Relaxed structures: F-43m GaP(110) on Fm-3m NaF(100)

3 cells of GaP(110) on 6 of NaF(100), with [1-1-2] along [011]; the film is strained by +2.5% and −3.4% in the plane and +0.6% along its normal. The learned potential PET-MAD placed the film on the substrate, for up to three pairs of terminations. DFT then relaxed up to 6 Å on each side of the interface, with the rest of the substrate held and the rest of the film rigid, and the same atoms of each slab alone.

The interface (48 F, 30 Ga, 48 Na and 30 P atoms), relaxed in r2SCAN+rVV10:
156
Lattice="6.4288 0 0 0 9.6432 0 0 0 50.4" pbc="T T F"
Na 1.608 1.605 6.93
Na 4.822 1.605 6.93
F 0.002 3.213 6.894
F 3.216 3.213 6.894
Na 1.608 4.819 6.93
Na 4.822 4.819 6.93
F 0.002 6.427 6.894
F 3.216 6.427 6.894
Na 1.608 8.033 6.93
Na 4.822 8.033 6.93
F 0.002 9.641 6.894
F 3.216 9.641 6.894
Na 0.006 0.003 9.204
Na 3.22 0.003 9.204
F 1.615 1.611 9.21
F 4.829 1.611 9.21
Na 0.006 3.217 9.204
Na 3.22 3.217 9.204
F 1.615 4.825 9.21
F 4.829 4.825 9.21
Na 0.006 6.432 9.204
Na 3.22 6.432 9.204
F 1.615 8.04 9.21
F 4.829 8.04 9.21
F 0 0 11.498
F 3.214 0 11.498
Na 1.607 1.607 11.498
Na 4.822 1.607 11.498
F 0 3.214 11.498
F 3.214 3.214 11.498
Na 1.607 4.822 11.498
Na 4.822 4.822 11.498
F 0 6.429 11.498
F 3.214 6.429 11.498
Na 1.607 8.036 11.498
Na 4.822 8.036 11.498
Na 0 0 13.771
Na 3.214 0 13.771
F 1.607 1.607 13.771
F 4.822 1.607 13.771
Na 0 3.214 13.771
Na 3.214 3.214 13.771
F 1.607 4.822 13.771
F 4.822 4.822 13.771
Na 0 6.429 13.771
Na 3.214 6.429 13.771
F 1.607 8.036 13.771
F 4.822 8.036 13.771
F 0 0 16.044
F 3.214 0 16.044
Na 1.607 1.607 16.044
Na 4.822 1.607 16.044
F 0 3.214 16.044
F 3.214 3.214 16.044
Na 1.607 4.822 16.044
Na 4.822 4.822 16.044
F 0 6.429 16.044
F 3.214 6.429 16.044
Na 1.607 8.036 16.044
Na 4.822 8.036 16.044
F 1.61 1.61 18.307
F 4.823 1.609 18.341
Na 3.222 3.222 18.328
Na 6.426 3.221 18.333
F 1.609 4.817 18.325
F 4.824 4.816 18.347
Na 3.22 6.436 18.333
Na 6.427 6.434 18.341
F 1.608 8.046 18.337
F 4.825 8.049 18.346
Na 3.221 9.638 18.34
Na 6.427 9.64 18.331
Na 1.619 1.604 20.506
Na 4.819 1.606 20.618
Na 1.615 4.833 20.589
Na 4.82 4.823 20.649
F 0 6.428 20.619
F 3.225 6.44 20.598
Na 1.613 8.044 20.631
F 0.032 0.043 20.657
F 3.195 0.034 20.683
F 0.033 3.188 20.669
F 3.191 3.185 20.655
Na 4.828 8.054 20.657
F 4.837 1.658 22.81
F 1.643 4.771 22.785
F 1.595 8.087 22.849
F 4.786 4.859 22.93
Na 3.194 6.457 22.888
F 4.879 8 22.916
Na 3.261 3.246 22.997
Na 6.354 3.323 23.01
Na 0.047 6.406 22.951
Na 6.4 9.611 22.986
Na 3.311 9.557 23.221
F 1.663 1.347 24.126
P 5.281 0.684 25.767
P 0.997 3.969 25.774
P 3.167 7.132 25.789
Ga 1.002 1.617 25.96
Ga 3.014 4.894 26.352
Ga 5.172 8.102 26.354
P 2.19 0.653 27.783
Ga 4.386 1.426 27.801
Ga 0.105 4.659 27.825
Ga 2.234 7.925 27.814
P 4.365 3.815 27.881
P 0.084 7.04 27.901
P 5.418 0.643 29.781
Ga 1.173 1.461 29.763
P 1.135 3.845 29.787
Ga 3.303 4.691 29.809
P 3.271 7.077 29.775
Ga 5.443 7.912 29.818
P 2.214 0.633 31.721
Ga 4.382 1.467 31.721
P 4.357 3.847 31.721
Ga 0.096 4.682 31.721
P 0.071 7.062 31.721
Ga 2.239 7.896 31.721
P 5.429 0.633 33.654
Ga 1.167 1.467 33.654
P 1.143 3.847 33.654
Ga 3.31 4.682 33.654
P 3.286 7.062 33.654
Ga 5.453 7.896 33.654
P 2.214 0.633 35.587
Ga 4.382 1.467 35.587
P 4.357 3.847 35.587
Ga 0.096 4.682 35.587
P 0.071 7.062 35.587
Ga 2.239 7.896 35.587
P 5.429 0.633 37.52
Ga 1.167 1.467 37.52
P 1.143 3.847 37.52
Ga 3.31 4.682 37.52
P 3.286 7.062 37.52
Ga 5.453 7.896 37.52
Ga 4.372 1.48 39.426
Ga 0.086 4.694 39.426
Ga 2.229 7.909 39.426
P 2.197 0.646 39.466
P 4.34 3.86 39.466
P 0.054 7.075 39.466
P 5.423 0.627 41.362
P 1.137 3.842 41.362
P 3.28 7.056 41.362
Ga 1.164 1.459 41.454
Ga 3.307 4.673 41.454
Ga 5.45 7.887 41.454
Ga 4.071 1.69 42.92
Ga 6.214 4.904 42.92
Ga 1.928 8.118 42.92
P 2.069 0.719 43.526
P 4.212 3.933 43.526
P 6.355 7.148 43.526

The strained slab of F-43m GaP(110) alone (30 Ga and 30 P atoms), relaxed in r2SCAN+rVV10:
60
Lattice="6.4288 0 0 0 9.6432 0 0 0 32" pbc="T T F"
P 5.291 0.721 7.096
P 1.005 3.935 7.096
P 3.149 7.149 7.097
Ga 0.864 1.691 7.698
Ga 3.006 4.906 7.699
Ga 5.15 8.121 7.698
Ga 4.386 1.459 9.166
Ga 0.1 4.673 9.165
Ga 2.243 7.888 9.166
P 2.216 0.629 9.255
P 4.359 3.842 9.255
P 0.073 7.058 9.255
P 5.42 0.647 11.154
Ga 1.167 1.48 11.193
P 1.134 3.861 11.153
Ga 3.309 4.694 11.192
P 3.277 7.075 11.154
Ga 5.452 7.908 11.193
P 2.223 0.633 13.1
Ga 4.39 1.467 13.1
P 4.366 3.847 13.1
Ga 0.104 4.682 13.1
P 0.08 7.062 13.1
Ga 2.247 7.896 13.1
P 5.438 0.633 15.033
Ga 1.176 1.467 15.033
P 1.152 3.847 15.033
Ga 3.319 4.682 15.033
P 3.295 7.062 15.033
Ga 5.462 7.896 15.033
P 2.223 0.633 16.966
Ga 4.39 1.467 16.966
P 4.366 3.847 16.966
Ga 0.104 4.682 16.966
P 0.08 7.062 16.966
Ga 2.247 7.896 16.966
P 5.438 0.633 18.899
Ga 1.176 1.467 18.899
P 1.152 3.847 18.899
Ga 3.319 4.682 18.899
P 3.295 7.062 18.899
Ga 5.462 7.896 18.899
P 2.206 0.646 20.845
Ga 4.381 1.48 20.805
P 4.349 3.86 20.845
Ga 0.095 4.694 20.805
P 0.063 7.075 20.845
Ga 2.238 7.909 20.805
P 5.431 0.627 22.74
P 1.145 3.842 22.74
P 3.288 7.056 22.74
Ga 1.173 1.459 22.832
Ga 3.316 4.673 22.832
Ga 5.459 7.887 22.832
Ga 4.08 1.69 24.299
Ga 6.223 4.904 24.299
Ga 1.937 8.118 24.299
P 2.078 0.719 24.904
P 4.221 3.933 24.904
P 6.364 7.148 24.904
